Crystal record: Au5HI4 (I4/mmm)

Au5HI4 was modelled from Cu5HBr4 (I4/mmm; itself a randomly generated crystal) by replacing Cu by Au, then replacing Br by I.

How was it computed?
We optimised the atoms and lattice with plane-wave PBE+D3(BJ) in VASP, keeping the symmetry.

Computing times, on virtual CPUs of a shared server
Method | k-points | One run
PBE+D3(BJ) (VASP) | 8×8×8 | 3.5 min on 4 CPUs
One run is the wall time to compute the 10-atom cell from scratch, at fixed geometry with those k-points, plus any analysis of its bands, orbitals and charges, which differs between methods.

A machine-learned potential finds that this structure, once disturbed, distorts and gains at least 109 meV per atom. Spin-orbit coupling is left out of the properties listed below, though the crystal holds I. The formation energy's elemental references include the I2 molecule.

Where are the atoms?
The crystal is tetragonal (I4/mmm). Its primitive cell in POSCAR format:
Au5HI4
1.0
0 0 -4.3079
5.9501 -5.9501 -2.1539
-5.9501 -5.9501 2.1539
H Au I
1 5 4
Direct
0.5 0 0
0.5 0.1696 0.1696
0.5 0.8304 0.8304
0.3304 0.1696 0.8304
0.6696 0.8304 0.1696
0 0 0
0.3051 0.6949 0.3051
0 0.6949 0.6949
0.6949 0.3051 0.6949
0 0.3051 0.3051

What is known of its stability?
At 0 K, local-orbital LDA in the program SIESTA finds it unstable, with imaginary vibration at the zone centre (down to 598i cm⁻¹).

What does the calculation predict?
Method | Band gap (eV) | Formation energy (eV/atom) | Volume per atom (Å³)
PBE+D3(BJ) | 0.03 | 0.015 | 30.50

The PBE+D3(BJ) gap is so narrow that the bands may be crossed or inverted.